Relaxed point defects in Hf2Se (P63/mmc)

Each is one defect in a periodic cell, named by the atoms that it adds and removes. Nearby atoms may have rearranged, and its site needn't be the most stable one. Unless it was free, the lattice is the bulk crystal's, which may come from another functional.

One interstitial C atom (CHf48Se24), relaxed in r2SCAN with the lattice free:
73
Lattice="-10.3332 -5.9659 0 10.3332 -5.9659 0 0 0 12.2209" pbc="T T T"
Hf -3.416 -9.946 1.134
Hf 3.419 -9.946 1.134
Hf -5.171 -6.953 1.134
Hf -1.713 -6.95 1.134
Hf 1.716 -6.95 1.134
Hf 5.174 -6.953 1.134
Hf -3.444 -3.957 1.134
Hf 3.447 -3.957 1.134
Hf 0.002 -3.934 1.134
Hf 0.002 -10.011 1.174
Hf -8.679 -6.908 1.174
Hf 8.682 -6.908 1.174
Se -5.162 -8.938 3.039
Se -1.715 -8.938 3.049
Se 1.718 -8.938 3.049
Se 5.165 -8.938 3.039
Se -6.892 -5.957 3.049
Se -3.443 -5.953 3.04
Se 0.002 -5.95 3.039
Se 3.446 -5.953 3.04
Se 6.895 -5.957 3.049
Se -1.722 -2.965 3.049
Se 1.725 -2.965 3.049
Se 0.002 -11.919 3.168
Hf -3.45 -9.927 4.939
Hf 3.453 -9.927 4.939
Hf -5.163 -6.948 4.95
Hf -1.722 -6.946 4.95
Hf 1.725 -6.946 4.95
Hf 5.166 -6.948 4.95
Hf -3.444 -3.967 4.95
Hf 0.002 -3.973 4.939
Hf 3.447 -3.967 4.95
Hf 0.002 -9.906 4.968
Hf -8.588 -6.96 4.968
Hf 8.591 -6.96 4.968
Hf -1.742 -10.913 7.23
Hf 1.745 -10.913 7.23
Hf -3.444 -7.94 7.248
Hf 3.447 -7.94 7.248
Hf -5.163 -4.959 7.248
Hf -1.722 -4.961 7.248
Hf 1.725 -4.961 7.248
Hf 5.166 -4.959 7.248
Hf 0.002 -2.001 7.23
Hf -6.88 -7.946 7.259
Hf 0.002 -7.934 7.259
Hf 6.883 -7.946 7.259
Se 0.002 -11.919 9.03
Se -1.722 -8.942 9.149
Se 1.725 -8.942 9.149
Se -6.892 -5.95 9.149
Se 6.895 -5.95 9.149
Se -1.715 -2.968 9.149
Se 1.718 -2.968 9.149
Se -5.168 -8.935 9.159
Se 5.171 -8.935 9.159
Se -3.443 -5.953 9.158
Se 0.002 -5.957 9.159
Se 3.446 -5.953 9.158
Hf -1.651 -10.965 11.024
Hf 1.655 -10.965 11.024
Hf 0.002 -1.896 11.024
Hf 0.002 -7.973 11.064
Hf -6.914 -7.926 11.064
Hf -3.444 -7.95 11.064
Hf 3.447 -7.95 11.064
Hf 6.917 -7.926 11.064
Hf -5.171 -4.954 11.064
Hf -1.713 -4.956 11.064
Hf 1.716 -4.956 11.064
Hf 5.174 -4.954 11.064
C 0.002 -11.919 12.21
